Relaxed surfaces of Mg2V2O7 (P21/c)

Miller indices refer to the conventional cell with roughly a = 6.6 Å, b = 8.4 Å, c = 9.5 Å, beta = 100.5°. A slab's termination, or an adsorbate's site, needn't be the most stable one. Unless it was free, the lattice is the bulk crystal's, which may come from another functional.

A (010) slab (16 Mg, 56 O and 16 V atoms), relaxed in r2SCAN:
88
Lattice="6.6024 0 0 1.757 9.2926 0 0 0 33.3866" pbc="T T F"
O 2.656 3.39 6.943
V 2.995 3.458 8.487
O 4.7 3.586 8.811
O 2.849 1.746 9.27
O 1.866 4.474 9.327
O 6.124 6.409 9.253
O 7.048 8.976 9.254
Mg 6.406 4.409 9.383
Mg 4.956 1.609 9.556
O 6.806 2.313 9.796
V 6.805 7.611 10.164
V 1.612 1.799 10.567
O 1.668 7.029 10.883
Mg 1.931 5.012 11.34
O 1.36 0.324 11.385
O 6.501 4.642 11.423
Mg 3.532 7.585 11.449
O 4.692 1.448 11.508
O 3.918 5.561 11.464
O 5.57 8.141 11.479
O 2.136 2.964 11.68
V 5.177 4.939 12.438
V 4.255 0.276 12.566
O 3.097 7.6 13.436
Mg 1.026 0.351 13.545
O 3.002 0.926 13.525
O 4.677 3.514 13.513
O 2.085 5.056 13.484
O 5.599 6.08 13.53
O 7.365 9.25 13.55
Mg 2.578 2.977 13.686
O 0.62 2.346 13.954
V 2.471 6.382 14.439
V 5.868 2.924 14.773
O 7.71 6.946 15.255
Mg 5.754 6.331 15.533
O 0.979 0.05 15.602
Mg 7.315 8.962 15.599
O 2.721 3.251 15.676
O 6.268 4.275 15.703
O 3.669 5.8 15.695
O 5.335 8.356 15.69
O 5.24 1.714 15.774
V 4.062 9.017 16.611
V 3.183 4.37 16.775
O 6.119 6.36 17.613
O 2.79 1.153 17.692
O 4.457 3.71 17.696
O 3.599 7.897 17.711
O 7.147 8.922 17.684
Mg 6.436 4.316 17.787
O 1.857 4.696 17.785
Mg 4.875 1.685 17.854
O 6.831 2.299 18.132
V 6.746 7.57 18.614
V 1.593 1.736 18.948
O 1.498 6.992 19.433
Mg 3.457 7.623 19.701
O 6.487 4.604 19.836
Mg 1.904 4.997 19.842
O 1.207 0.409 19.903
O 4.72 1.433 19.856
O 3.88 5.573 19.861
O 5.556 8.16 19.874
O 2.219 2.954 19.951
V 5.133 4.923 20.82
V 4.298 0.293 20.949
O 3.014 7.61 21.706
O 3.04 0.914 21.923
Mg 2.654 2.938 21.938
O 4.692 3.495 21.908
O 5.57 6.094 21.878
Mg 1.053 0.365 22.046
O 2.238 4.97 22.002
O 7.38 9.288 21.964
O 0.789 2.383 22.504
V 2.49 6.445 22.819
V 5.926 2.965 23.222
O 7.685 6.959 23.591
Mg 5.834 6.255 23.831
Mg 7.285 9.055 24.004
O 5.245 1.763 24.133
O 6.169 4.33 24.132
O 3.728 6.392 24.117
O 2.744 9.12 24.06
O 5.579 8.233 24.576
V 3.873 8.104 24.899
O 3.535 8.036 26.444

A (10-1) slab (16 Mg, 56 O and 16 V atoms), relaxed in r2SCAN:
88
Lattice="8.3879 0 0 0 10.48 0 0 0 27.0587" pbc="T T F"
O 7.69 4.474 7.063
O 1.215 2.6 7.631
O 2.901 0.262 7.883
V 8.305 3.668 8.28
O 5.443 8.898 8.421
O 7.599 7.334 8.573
Mg 3.532 9.061 8.592
V 2.113 1.511 8.701
O 2.973 7.092 8.755
O 4.746 4.869 8.899
Mg 0.997 6.685 8.889
O 7.072 2.66 9.059
O 0.674 4.832 9.352
Mg 5.175 2.946 9.528
V 6.465 8.136 9.481
O 0.95 0.831 9.666
O 3.211 2.462 9.665
V 3.986 6.027 9.767
Mg 7.404 0.894 9.996
O 5.344 0.901 10.254
O 7.255 9.336 10.407
O 5.273 7.101 10.523
O 3.141 9.502 10.556
O 1.094 7.296 10.815
O 3.031 5.221 10.912
Mg 0.909 5.255 11.332
V 4.353 0.137 11.377
O 5.198 3.471 11.496
Mg 3.159 3.196 11.609
O 7.292 5.164 11.604
V 2.028 8.471 11.63
O 1.103 3.253 11.87
O 7.69 1.16 11.975
O 3.512 1.265 12.301
O 5.292 9.596 12.339
V 6.199 4.377 12.532
Mg 7.365 9.636 12.451
O 3.119 7.683 12.556
O 1.022 9.404 12.628
Mg 5.13 7.517 12.732
V 0.165 2.283 12.886
O 7.217 7.666 13.07
O 5.277 5.545 13.354
O 1.09 5.788 13.411
O 7.298 3.37 13.648
O 3.111 3.613 13.704
O 1.171 1.492 13.989
V 8.223 6.875 14.172
Mg 3.258 1.641 14.326
O 7.366 10.234 14.431
O 5.269 1.475 14.503
V 2.189 4.78 14.526
Mg 1.023 10.001 14.608
O 3.096 10.042 14.72
O 4.876 7.893 14.758
O 0.698 7.998 15.084
O 7.284 5.904 15.189
V 6.36 0.687 15.429
Mg 5.229 5.961 15.449
O 1.096 3.994 15.454
O 3.19 5.687 15.563
Mg 7.479 3.903 15.727
V 4.034 9.021 15.682
O 5.357 3.936 16.147
O 7.294 1.862 16.243
O 3.115 2.057 16.536
O 5.246 10.135 16.503
O 1.133 10.301 16.652
O 3.044 8.257 16.805
Mg 0.984 8.263 17.063
V 4.402 3.131 17.292
O 5.176 6.695 17.394
O 7.438 8.326 17.393
Mg 3.213 6.212 17.531
V 1.923 1.021 17.578
O 7.714 4.326 17.706
O 1.316 6.498 17.999
Mg 7.391 2.473 18.169
O 3.642 4.289 18.16
O 5.415 2.066 18.303
V 6.275 7.647 18.357
Mg 4.856 0.097 18.466
O 0.789 1.824 18.486
O 2.945 0.259 18.638
V 0.083 5.49 18.778
O 5.487 8.896 19.175
O 7.173 6.557 19.427
O 0.698 4.684 19.996
